Relaxed structures: amorphous SiO2/HfO2 with an oxide layer of 50% Li and 50% Tc

Each slab has the added oxide between SiO2 below and HfO2 above. Learned potentials melted, quenched and relaxed it. DFT then relaxed only its middle, for up to 12 steps.

A slab (Hf24Li4O112Si24Tc4), relaxed in r2SCAN:
168
Lattice="10.5 0 0 0 10.5 0 0 0 30" pbc="T T F"
O 7.79 6.24 5.295
O 4.939 6.402 5.346
O 10.41 6.859 5.285
O 6.233 4.165 5.52
O 9.533 4.225 5.625
O 2.525 7.428 5.67
O 0.733 9.463 5.656
O 2.498 0.951 5.835
Si 6.339 5.727 5.85
O 10.414 1.648 5.941
O 7.831 2.153 5.917
Si 9.263 5.832 5.877
Si 0.988 7.881 6.005
O 5.089 1.95 6.079
Si 1.001 0.464 6.283
Si 6.422 2.822 6.387
Si 9.294 2.764 6.351
Si 3.802 6.824 6.462
Si 3.625 1.691 6.746
O 2.949 3.075 7.233
O 4.55 7.909 7.427
O 3.467 5.588 7.495
O 6.349 5.993 7.456
O 9.305 6.053 7.501
O 0.857 7.606 7.607
O 1.061 4.887 7.844
O 0.977 0.293 7.888
O 7.126 8.416 7.931
O 3.947 0.714 7.98
O 9.174 3.035 7.974
O 6.599 3.22 7.974
Si 2.572 4.368 8.107
Si 0.24 6.236 8.237
Si 5.906 7.375 8.162
O 9.079 9.995 8.62
O 6.504 0.295 8.725
Si 7.905 3.385 8.951
Si 7.565 9.588 8.95
Si 0.05 10.428 9.139
Si 4.972 0.547 9.192
O 2.684 3.96 9.686
O 8.068 4.832 9.746
O 5.657 7.164 9.743
O 0.315 6.414 9.817
O 0.769 9.276 10.016
O 10.394 1.23 10.066
O 4.874 1.844 10.145
O 4.502 9.761 10.059
O 7.77 2.345 10.184
O 7.429 9.005 10.474
Si 6.445 7.817 10.996
Si 2.357 3.756 11.287
Si 8.154 5.289 11.331
Si 0.522 6.211 11.409
Si 1.151 9.135 11.586
Si 4.195 9.559 11.641
Si 0.1 1.467 11.651
O 1.21 2.662 11.7
O 1.795 5.237 11.746
O 7.295 6.63 11.674
Si 4.777 1.947 11.763
Si 7.732 2.509 11.806
O 2.738 8.937 11.82
O 9.656 5.504 11.868
O 3.747 3.205 12
O 0.583 7.692 12.093
O 5.366 8.449 12.079
O 7.598 4.069 12.209
O 0.617 0.028 12.273
O 4.211 0.523 12.338
O 9.157 1.881 12.302
O 6.302 1.952 12.349
Li 5.396 7.681 13.969
O 8.188 0.103 14.306
O 3.999 8.869 14.473
O 5.421 5.764 14.593
O 1.833 3.86 14.846
O 9.57 4.019 14.85
O 1.861 0.026 15.072
O 6.743 8.376 15.099
Tc 7.934 9.519 15.562
Tc 2.92 9.391 15.707
O 5.528 3.229 15.774
Tc 0.44 3.794 15.814
O 9.375 8.66 15.911
Tc 5.505 4.909 16.06
O 2.028 8.026 16.235
O 0.342 2.297 16.584
O 6.946 5.326 16.898
O 0.549 5.129 17.028
O 4.079 5.312 16.994
Li 2.175 6.272 16.991
O 3.833 10.104 17.011
O 7.417 10.363 16.998
Li 5.698 2.272 17.495
Li 9.48 7.635 17.546
O 5.653 1.03 18.838
O 5.661 3.705 18.828
O 9.129 6.311 18.817
O 2.119 1.01 18.934
O 2.202 6.296 18.866
O 9.231 8.98 18.887
O 9.19 0.978 18.968
O 2.183 3.816 19.003
O 9.14 3.815 18.979
O 5.657 6.224 19.033
O 2.104 9.049 18.997
O 5.67 9.042 19.018
Hf 0.406 5.043 19.231
Hf 3.886 10.306 19.244
Hf 7.405 10.332 19.239
Hf 3.904 5.11 19.313
Hf 7.422 5.115 19.266
Hf 0.42 10.38 19.373
Hf 2.167 2.418 20.448
Hf 5.653 2.422 20.447
Hf 9.151 2.424 20.449
Hf 2.153 7.674 20.454
Hf 5.661 7.673 20.479
Hf 9.163 7.677 20.465
O 0.401 6.536 20.638
O 3.925 1.289 20.669
O 7.381 1.298 20.672
O 3.879 6.55 20.748
O 7.453 6.542 20.721
O 0.413 1.305 20.789
O 0.401 3.817 20.893
O 3.965 3.824 20.906
O 7.363 3.839 20.885
O 0.38 9.08 20.943
O 3.892 9.074 20.901
O 7.468 9.081 20.89
O 2.162 2.679 22.59
O 5.66 2.678 22.59
O 9.16 2.679 22.591
O 2.158 7.929 22.592
O 5.661 7.929 22.594
O 9.16 7.929 22.594
O 2.164 5.204 22.784
O 5.66 5.204 22.787
O 9.161 5.202 22.79
O 2.162 10.454 22.786
O 5.663 10.453 22.786
O 9.16 10.453 22.791
Hf 0.412 4.09 23.075
Hf 3.911 4.09 23.075
Hf 7.41 4.09 23.075
Hf 0.411 9.339 23.078
Hf 3.911 9.341 23.075
Hf 7.411 9.34 23.08
Hf 2.162 1.426 24.173
Hf 5.662 1.425 24.174
Hf 9.161 1.425 24.175
Hf 2.163 6.674 24.174
Hf 5.661 6.675 24.176
Hf 9.162 6.675 24.176
O 0.412 2.716 24.544
O 3.911 2.718 24.547
O 7.407 2.717 24.546
O 0.411 7.965 24.548
O 3.907 7.968 24.545
O 0.412 0.277 24.601
O 3.912 0.278 24.6
O 7.41 0.278 24.605
O 0.414 5.525 24.599
O 3.912 5.527 24.602
O 7.409 5.528 24.6
O 7.41 7.967 24.551

A slab (Hf24Li4O112Si24Tc4), relaxed in r2SCAN:
168
Lattice="10.5 0 0 0 10.5 0 0 0 30" pbc="T T F"
O 7.074 5.351 5.306
O 8.519 3.264 5.376
O 4.987 6.878 5.465
O 9.658 9.838 5.497
O 0.181 1.954 5.645
O 5.812 2.971 5.744
O 0.359 4.674 5.657
O 2.232 6.563 5.735
O 10.15 7.222 5.668
O 7.643 7.976 5.746
O 3.707 4.437 5.78
Si 7.146 3.866 5.974
Si 6.57 6.749 5.956
Si 9.993 3.36 6.068
Si 3.713 6.039 6.128
Si 0.732 6.16 6.237
Si 9.18 8.419 6.173
Si 0.029 0.477 6.296
O 3.584 1.677 6.388
Si 4.358 3.107 6.477
O 1.559 10.446 6.505
Si 2.772 0.63 7.347
O 6.54 6.491 7.544
O 7.267 3.893 7.599
O 9.779 0.637 7.741
O 9.819 3.483 7.679
O 3.912 6.239 7.732
O 9.44 8.628 7.792
O 0.684 6.24 7.867
O 3.672 9.899 7.949
O 4.418 3.445 8.048
O 2.139 1.494 8.575
Si 8.556 4.02 8.554
Si 5.299 6.483 8.556
Si 9.726 9.904 8.817
O 8.817 5.601 8.877
Si 10.347 6.017 9.236
O 5.196 7.992 9.158
Si 4.57 9.475 9.283
Si 4.744 3.762 9.631
O 0.659 10.02 9.631
O 5.843 10.493 9.594
O 5.36 5.31 9.655
O 8.45 9.954 9.739
O 8.199 3.174 9.826
Si 1.219 1.066 9.855
O 10.306 1.777 10.236
O 0.382 4.767 10.165
O 10.341 7.294 10.256
O 5.613 2.744 10.439
O 3.29 3.788 10.452
Si 7.157 10.43 10.546
O 3.596 9.451 10.584
Si 8.962 2.332 10.927
O 2.163 1.424 11.13
O 7.825 1.223 11.396
O 6.842 9.261 11.602
Si 2.723 2.894 11.66
Si 0.184 4.436 11.756
Si 10.355 7.36 11.892
Li 6.137 2.308 12.076
O 9.441 3.401 12.053
O 1.496 3.717 12.322
Hf 2.876 9.098 12.347
O 8.942 7.95 12.442
O 1.092 8.264 12.38
O 10.455 5.855 12.496
Si 7.386 8.194 12.663
O 6.371 6.914 12.838
O 3.707 2.623 12.929
O 5.609 0.903 13.274
O 4.135 8.097 13.44
O 2.967 0.164 13.468
Si 4.134 1.252 13.697
Li 7.08 0.332 14.141
Si 5.556 7.688 14.064
O 6.83 8.829 14.127
O 7.617 2.809 14.188
O 7.922 5.498 14.445
O 9.783 9.492 14.614
Tc 7.282 4.14 15.185
O 5.606 4.292 15.313
O 4.195 1.396 15.382
O 5.319 7.133 15.556
O 1.628 1.039 15.786
O 9.529 1.794 15.873
O 6.686 1.105 16.004
O 9.317 7.158 15.969
Tc 9.701 8.779 16.13
Tc 5.223 0.942 16.816
Tc 0.466 1.758 16.752
O 4.828 9.718 16.837
O 7.961 4.072 16.861
O 0.791 8.899 16.866
O 8.421 9.606 17.018
O 0.989 3.4 17.16
Hf 4.909 7.577 17.427
O 4.707 2.442 17.666
O 0.223 0.735 18.162
O 5.71 5.902 18.43
O 3.166 7.817 18.369
O 6.334 0.549 18.539
O 2.931 0.085 18.714
O 9.869 5.789 18.736
O 6.246 8.377 18.672
O 2.867 5.046 18.811
Hf 8.263 4.415 18.863
Hf 1.341 9.385 18.921
Hf 4.693 4.119 19.037
Hf 0.916 4.273 19.114
O 9.798 8.79 19.105
Hf 7.893 9.539 19.107
O 9.61 3.178 19.318
O 6.64 3.346 19.446
Li 4.452 9.424 19.488
O 1.574 2.701 20.001
Hf 2.937 6.67 20.223
Hf 2.848 1.255 20.328
Hf 6.178 1.525 20.313
O 4.376 2.656 20.321
Hf 6.226 6.905 20.331
Hf 9.824 7.061 20.305
O 1.29 7.861 20.255
Li 10.271 1.677 20.48
O 7.943 8.035 20.513
O 7.915 0.353 20.614
O 8.009 5.51 20.609
O 4.521 7.855 20.612
O 1.188 0.032 20.683
O 4.684 5.323 20.733
O 4.677 0.199 20.797
O 1.059 5.445 20.756
O 2.841 1.341 22.398
O 6.346 1.337 22.397
O 9.843 1.34 22.401
O 2.84 6.591 22.399
O 6.345 6.588 22.395
O 9.846 6.589 22.395
O 2.844 4.062 22.594
O 6.344 4.06 22.587
O 9.845 4.061 22.596
O 2.843 9.313 22.596
O 6.345 9.309 22.59
O 9.843 9.312 22.591
Hf 1.094 5.177 22.883
Hf 4.594 5.176 22.879
Hf 8.095 5.175 22.877
Hf 1.092 10.427 22.883
Hf 4.594 10.425 22.88
Hf 8.094 10.427 22.881
Hf 2.844 2.589 23.983
Hf 6.344 2.59 23.98
Hf 9.843 2.589 23.987
Hf 2.843 7.84 23.984
Hf 6.344 7.838 23.98
Hf 9.843 7.838 23.981
O 1.093 1.295 24.358
O 4.593 1.293 24.352
O 8.094 1.294 24.357
O 1.094 3.737 24.41
O 4.595 3.735 24.406
O 8.09 3.737 24.407
O 1.091 6.544 24.357
O 4.596 6.542 24.353
O 8.095 6.544 24.35
O 1.091 8.987 24.408
O 4.595 8.984 24.407
O 8.092 8.986 24.408

A slab (Hf24Li4O112Si24Tc4), relaxed in r2SCAN:
168
Lattice="10.5 0 0 0 10.5 0 0 0 30" pbc="T T F"
O 1.726 0.815 5.446
O 8.563 4.352 5.499
O 4.494 1.259 5.644
O 8.873 7.211 5.579
O 9.904 9.843 5.567
O 7.326 1.817 5.769
O 9.898 2.016 5.804
O 2.766 3.223 5.827
Si 0.227 0.651 6.108
Si 2.967 1.622 6.138
O 5.592 3.574 6.051
O 6.58 5.995 6.108
Si 8.563 2.838 6.185
Si 8.208 5.837 6.155
Si 5.797 2.002 6.312
O 1.761 5.754 6.331
Si 9.53 8.482 6.394
Si 2.728 4.519 6.78
Si 5.654 4.928 6.916
O 0.451 7.987 6.948
O 4.114 5.325 7.042
Si 1.43 6.865 7.482
O 8.553 8.902 7.608
O 0.432 0.506 7.723
O 2.876 1.287 7.732
O 8.64 5.703 7.726
O 8.455 3.114 7.799
O 5.712 1.647 7.883
O 2.737 7.598 8.113
O 2.188 3.916 8.196
O 4.383 9.687 8.255
O 6.353 4.644 8.363
Si 7.969 4.474 8.573
Si 1.719 0.686 8.707
O 0.811 6.047 8.734
Si 5.365 0.365 8.804
Si 3.226 8.825 8.98
O 6.681 10.021 9.025
Si 8.082 9.222 9.105
O 1.923 9.716 9.188
Si 1.792 4.918 9.442
O 7.336 7.917 9.904
O 1.406 1.548 10.015
O 8.331 4.762 10.092
O 3.141 5.452 10.103
O 9.392 9.31 10.096
O 4.834 0.956 10.19
O 3.538 8.499 10.501
O 1.148 4.006 10.63
O 5.213 6.623 10.78
Si 1.819 2.614 11.123
Si 6.407 7.589 11.195
O 9.729 6.711 11.291
Si 8.505 5.645 11.449
Si 9.887 8.399 11.445
Si 4.866 1.819 11.546
O 3.386 2.525 11.49
Si 3.955 5.846 11.479
O 6.221 2.763 11.611
O 1.013 8.619 11.59
Si 2.587 8.342 11.816
O 7.351 6.598 12.124
O 5.88 8.85 12.092
O 2.907 6.842 12.291
O 1.002 2.282 12.537
O 8.41 4.341 12.474
O 4.422 4.758 12.498
O 9.088 8.895 12.723
O 5.032 0.794 12.792
Si 7.233 3.263 12.782
O 3.279 9.397 12.839
Si 4.873 9.686 13.087
O 7.951 1.994 13.596
Li 8.916 10.422 13.755
Li 8.377 7.569 13.928
O 6.407 3.697 14.144
Li 4.559 4.371 14.2
Tc 1.462 2.573 14.276
O 3.101 2.909 14.299
O 0.598 7.081 14.52
O 5.242 9.349 14.612
O 0.583 3.858 14.992
O 1.171 1.184 15.135
O 9.977 9.592 15.29
Tc 7.276 2.479 15.413
O 2.188 9.045 15.482
Tc 0.637 8.356 15.629
O 8.394 1.173 15.843
O 8.67 7.155 15.78
O 5.82 1.977 16.023
Li 0.096 5.318 16.237
O 7.95 3.793 16.31
O 3.61 4.249 16.388
Hf 4.39 9.162 16.419
O 3.618 0.443 16.747
O 3.7 7.332 16.836
O 0.473 7.696 17.269
Hf 8.659 7.18 17.64
O 0.707 0.187 17.655
Hf 9.335 0.633 17.697
O 5.809 9.135 17.818
Tc 3.173 4 17.979
O 9.725 5.416 17.955
O 9.84 2.595 18.052
O 2.006 2.654 18.107
O 1.853 5.339 18.116
O 8.571 9.244 18.141
O 7.193 5.826 18.284
Hf 2.561 0.467 18.397
O 7.344 2.122 18.421
O 4.533 3.034 18.552
Hf 8.286 3.95 18.563
Hf 3.007 7.132 18.676
O 3.223 9.149 18.733
O 4.148 5.356 18.957
O 4.432 0.727 19.563
Hf 5.273 9.351 19.688
O 9.531 0.579 19.773
Hf 5.926 2.03 19.779
Hf 0.366 2.357 19.848
Hf 0.302 5.692 19.783
Hf 5.904 6.002 19.822
O 9.578 7.394 19.755
O 4.533 7.473 19.979
Hf 8.861 9.19 20.138
O 6.662 4.037 20.192
O 9.452 4.035 20.165
O 1.663 7.141 20.22
O 6.872 0.227 20.322
O 1.683 0.881 20.259
O 1.539 4.007 20.318
O 6.997 7.814 20.286
O 0.312 2.269 21.932
O 5.562 2.269 21.938
O 0.31 5.77 21.933
O 5.559 5.771 21.938
O 0.309 9.269 21.933
O 5.558 9.27 21.939
O 2.841 2.27 22.131
O 8.089 2.271 22.135
O 2.838 5.769 22.132
O 8.087 5.773 22.136
O 2.837 9.27 22.132
O 8.086 9.271 22.136
Hf 1.726 0.52 22.416
Hf 6.976 0.521 22.424
Hf 1.728 4.018 22.416
Hf 6.977 4.021 22.422
Hf 1.725 7.519 22.416
Hf 6.974 7.521 22.425
Hf 4.312 2.269 23.522
Hf 9.564 2.27 23.52
Hf 4.31 5.769 23.522
Hf 9.563 5.77 23.519
Hf 4.309 9.269 23.523
Hf 9.563 9.27 23.52
O 0.358 0.521 23.887
O 3.165 0.521 23.945
O 5.607 0.519 23.895
O 8.417 0.521 23.948
O 0.358 4.018 23.887
O 3.166 4.02 23.946
O 5.607 4.019 23.892
O 8.419 4.022 23.947
O 0.358 7.52 23.89
O 3.165 7.52 23.944
O 5.606 7.52 23.897
O 8.418 7.522 23.948

A slab (Hf24Li4O112Si24Tc4), relaxed in r2SCAN:
168
Lattice="10.5 0 0 0 10.5 0 0 0 30" pbc="T T F"
O 9.453 1.031 5.489
O 2.692 1.472 5.502
O 0.976 9.902 5.481
O 3.265 4.152 5.724
O 4.354 6.725 5.748
O 9.105 8.671 5.688
O 3.424 9.337 5.675
O 8.498 3.562 5.871
Si 9.963 10.041 6.001
O 0.69 3.065 6.12
Si 2.359 10.477 6.097
O 5.934 4.643 6.159
O 8.193 6.123 6.215
Si 9.647 2.476 6.284
Si 2.338 2.895 6.252
Si 4.397 5.188 6.362
Si 4.208 8.184 6.495
Si 7.524 4.675 6.599
Si 8.807 7.499 6.821
O 5.645 8.907 6.773
O 9.979 10.101 7.623
O 2.252 0.192 7.729
O 10.143 7.243 7.684
O 9.347 2.107 7.848
O 2.799 2.696 7.809
O 3.351 7.867 7.848
O 3.961 5.355 7.931
O 7.769 8.031 7.928
O 7.481 0.161 7.975
Si 6.704 9.219 7.958
O 7.533 4.379 8.186
Si 9.003 0.622 8.405
Si 2.952 1.328 8.673
Si 3.072 6.487 8.683
O 1.5 6.109 8.816
O 4.458 0.77 8.937
Si 0.33 7.168 9.158
O 5.938 9.155 9.393
Si 7.901 3.9 9.649
O 9.522 4.153 9.834
O 9.191 0.581 10.011
O 1.13 8.286 10.028
Si 4.771 10.094 9.995
O 3.356 9.412 10.123
O 2.351 1.539 10.165
O 7.418 2.448 10.184
O 3.418 6.843 10.236
O 9.64 6.793 10.203
O 7.534 5.111 10.72
Si 9.146 5.425 10.829
Si 2.595 8.172 10.802
Si 8.383 1.476 11.105
O 5.157 0.075 11.488
O 1.234 3.419 11.502
Si 2.342 2.245 11.615
O 9.321 2.401 12.014
O 3.757 3.009 11.985
O 7.603 0.502 12.128
O 9.845 5.07 12.251
Si 10.408 3.537 12.407
O 2.689 8.333 12.374
Si 6.184 10.476 12.723
O 1.936 1.269 12.873
Li 4.457 8.098 13.008
O 7.946 6.509 13.06
O 10.443 7.726 13.163
Li 1.815 9.764 13.156
Si 4.173 3.74 13.363
O 3.942 5.343 13.416
O 6.185 9.022 13.417
O 5.734 3.539 13.806
O 5.637 1.002 13.868
O 0.272 3.36 13.937
Tc 9.242 6.955 14.037
O 9.798 0.303 14.125
O 3.286 3.021 14.577
Si 6.159 2.272 14.71
Hf 1.449 2.041 14.775
Si 3.813 6.12 14.864
O 4.685 7.478 14.862
O 7.764 2.25 14.977
O 2.24 6.337 15.107
O 8.528 8.176 15.058
O 9.887 5.781 15.219
O 7.391 10.282 15.306
Tc 8.835 0.727 15.438
Hf 6.427 8.337 15.449
O 1.615 0.303 15.741
O 7.046 6.182 15.755
O 10.053 2.1 16.036
O 4.439 5.144 16.005
O 5.383 2.325 16.177
O 5.076 10.055 16.237
O 1.678 3.408 16.495
Hf 1.04 6.244 16.629
Hf 3.706 3.513 16.686
O 0.526 8.076 16.693
O 9.404 10.351 16.838
O 8.572 4.04 17.167
Tc 7.807 5.615 17.227
O 6.737 8.353 17.449
Hf 0.977 9.826 17.355
Tc 5.201 0.628 17.56
O 3.577 1.425 17.625
O 6.926 1.003 17.724
Hf 10.472 3.062 17.719
O 2.594 6.235 17.841
O 9.02 6.647 17.797
O 2.616 9.17 18.121
O 0.511 4.882 18.431
O 6.642 5.473 18.436
O 1.247 1.665 18.608
O 3.575 3.859 18.664
O 4.948 10.018 18.9
O 9.297 2.024 19.109
O 5.277 1.954 19.41
Hf 6.624 8.537 19.434
O 10.438 9.805 19.362
Hf 2.248 5.249 19.463
Hf 7.251 1.816 19.727
Hf 3.296 2.028 19.735
O 4.926 7.674 19.789
Hf 3.266 8.669 19.864
Hf 0.181 0.999 20.157
Li 7.846 5.343 20.288
O 7.759 7.248 20.333
Li 9.549 8.334 20.34
O 7.36 10.38 20.341
O 2.362 0.204 20.422
O 2.148 7.078 20.388
O 2.004 3.382 20.481
O 7.452 3.554 20.469
O 3.637 1.776 22.047
O 8.888 1.775 22.048
O 3.637 5.27 22.045
O 8.886 5.272 22.049
O 3.635 8.775 22.042
O 8.884 8.773 22.047
O 1.109 1.778 22.243
O 6.359 1.771 22.236
O 1.107 5.274 22.241
O 6.358 5.268 22.241
O 1.107 8.775 22.243
O 6.357 8.769 22.239
Hf 2.223 0.026 22.529
Hf 7.474 0.021 22.529
Hf 2.226 3.526 22.531
Hf 7.476 3.52 22.529
Hf 2.221 7.024 22.526
Hf 7.472 7.019 22.53
Hf 4.891 1.769 23.63
Hf 10.14 1.775 23.634
Hf 4.888 5.267 23.63
Hf 10.139 5.272 23.634
Hf 4.886 8.769 23.628
Hf 10.136 8.773 23.633
O 3.593 0.021 24.002
O 8.842 0.023 24.005
O 3.596 3.524 24.006
O 8.845 3.523 24.006
O 3.592 7.025 23.998
O 8.841 7.026 24.005
O 0.784 0.025 24.054
O 6.035 0.02 24.052
O 0.788 3.526 24.059
O 6.038 3.516 24.055
O 0.784 7.022 24.055
O 6.033 7.018 24.054

A slab (Hf24Li4O112Si24Tc4), relaxed in r2SCAN:
168
Lattice="10.5 0 0 0 10.5 0 0 0 30" pbc="T T F"
O 9.097 1.572 5.223
O 8.231 4.339 5.312
O 7.171 6.848 5.313
O 8.261 9.441 5.369
O 0.413 10.182 5.612
Si 9.341 0.075 5.874
Si 8.939 3.014 6.015
O 5.529 4.785 5.984
Si 7.1 5.345 5.994
Si 7.196 8.347 6.001
O 5.653 8.899 6.019
O 3.192 10.084 5.964
O 5.599 0.946 6.198
O 2.897 3.779 6.436
O 10.487 3.394 6.526
Si 4.717 10.113 6.584
Si 1.708 10.411 6.596
O 1.726 1.472 7.035
O 7.702 2.66 7.039
Si 4.393 4.19 7.042
Si 1.526 3.075 7.1
Si 6.295 1.896 7.336
O 9.164 0.213 7.492
O 7.702 8.119 7.531
O 7.541 5.536 7.553
O 5.116 2.912 7.738
O 1.435 9.415 7.852
O 4.487 10.1 8.193
O 4.138 5.215 8.275
O 6.744 0.899 8.527
Si 7.386 6.855 8.497
O 1.603 3.578 8.633
Si 8.28 0.438 8.812
O 5.848 6.997 8.996
Si 1.377 9.297 9.492
Si 4.994 5.722 9.588
O 8.513 6.745 9.641
O 8.016 9.541 9.569
O 2.896 8.712 9.816
Si 4.157 9.751 9.765
O 8.985 1.405 9.889
O 0.078 8.393 9.981
Si 1.975 3.706 10.161
O 6.118 4.714 10.232
O 1.285 0.171 10.3
O 3.596 3.606 10.449
O 5.507 9.221 10.57
O 3.718 0.544 10.676
O 1.593 5.189 10.715
O 4.008 6.349 10.717
Si 9.295 7.659 10.704
Si 7.064 9.5 10.878
O 1.375 2.488 11.005
Si 2.241 1.11 11.407
Si 8.424 1.55 11.41
O 7.13 0.485 11.588
O 7.914 3.048 11.571
Si 2.735 5.927 11.624
O 8.002 8.365 11.615
Si 6.736 4.203 11.695
O 9.928 6.755 11.908
Li 5.096 1.151 12.149
Si 3.917 3.448 12.065
O 5.504 3.262 12.298
O 2.028 7.189 12.36
O 9.503 0.996 12.478
O 3.329 2.034 12.5
O 7.164 5.358 12.635
O 3.289 4.818 12.713
O 1.613 0.436 12.785
Si 0.515 7.446 12.896
O 10.492 8.981 12.93
Li 7.547 6.997 12.983
Si 0.127 0.071 13.193
O 5.979 8.005 13.762
O 5.083 0.105 13.884
O 0.419 6.892 14.407
O 9.559 3.849 14.719
Tc 5.151 9.132 14.717
O 10.374 0.266 14.804
O 3.594 8.588 15.029
O 8.095 1.628 15.634
Tc 8.797 3.153 16.024
O 8.604 7.495 16.054
Hf 0.023 7.275 16.245
O 6.079 9.367 16.242
O 1.76 3.707 16.303
O 2.09 6.436 16.63
Hf 9.908 0.303 16.655
O 7.679 4.21 16.656
O 5.885 6.57 17.096
O 0.327 9.095 17.078
O 3.585 0.066 17.333
O 10.009 2.389 17.25
O 4.843 2.457 17.279
Hf 7.201 8.012 17.312
Tc 1.905 4.914 17.442
O 10.437 5.618 17.46
O 8.506 9.95 17.776
O 3.528 4.772 18.066
Tc 4.357 1.216 18.272
Hf 5.149 6.01 18.842
O 8.714 7.485 18.898
O 0.546 0.557 18.954
O 5.742 0.469 19.081
O 1.127 4.259 19.058
O 6.19 4.381 19.08
O 0.744 7.651 19.238
O 6.135 7.872 19.181
Hf 9.928 9.229 19.236
Hf 10.224 2.51 19.397
O 3.199 1.78 19.491
O 9.016 4.091 19.578
Hf 10.035 5.901 19.591
O 3.538 6.753 19.861
Li 4.836 9.047 19.914
O 8.658 1.551 19.985
O 3.125 9.524 20.394
O 8.485 9.45 20.627
Hf 1.874 0.513 20.678
Hf 7.109 0.627 20.747
Hf 7.252 4.293 20.686
Hf 2.12 7.712 20.702
Hf 7.384 7.71 20.748
Li 1.869 4.263 20.954
O 8.564 6.042 20.984
O 0.839 2.35 21.076
O 6.031 5.974 21.113
O 0.646 9.465 21.124
O 6.29 2.453 21.196
O 0.866 5.989 21.162
O 6.04 9.413 21.272
O 1.983 0.69 22.824
O 7.235 0.697 22.831
O 1.985 4.194 22.825
O 7.235 4.188 22.831
O 1.984 7.691 22.829
O 7.234 7.692 22.83
O 4.707 0.693 23.02
O 9.956 0.691 23.02
O 4.707 4.191 23.024
O 9.957 4.193 23.022
O 4.708 7.691 23.024
O 9.956 7.692 23.023
Hf 0.571 2.442 23.306
Hf 5.824 2.442 23.316
Hf 0.572 5.943 23.312
Hf 5.821 5.941 23.314
Hf 0.572 9.442 23.31
Hf 5.822 9.443 23.311
Hf 3.235 0.69 24.41
Hf 8.488 0.691 24.414
Hf 3.235 4.19 24.412
Hf 8.487 4.191 24.415
Hf 3.236 7.69 24.413
Hf 8.486 7.691 24.414
O 1.941 2.442 24.779
O 4.383 2.439 24.838
O 7.192 2.445 24.794
O 9.635 2.441 24.835
O 1.941 5.942 24.787
O 4.383 5.94 24.838
O 7.192 5.943 24.787
O 9.634 5.941 24.838
O 1.941 9.446 24.785
O 4.382 9.441 24.835
O 7.192 9.445 24.785
O 9.634 9.442 24.838
